Relaxed surfaces of Sr2KIr (R-3m)

Miller indices refer to the conventional cell with roughly a = 4.5 Å, c = 33.4 Å. A slab's termination, or an adsorbate's site, needn't be the most stable one. Unless it was free, the lattice is the bulk crystal's, which may come from another functional.

A (0001) slab (1 Ir, 1 K and 2 Sr atoms), relaxed in r2SCAN+rVV10 with the first atom held:
4
Lattice="4.4069 0 0 -2.2035 3.8165 0 0 0 22.3654" pbc="T T F"
Sr 0 2.544 11.638
K 0 0 7.883
Ir 2.203 1.272 13.133
Sr 0 0 14.574
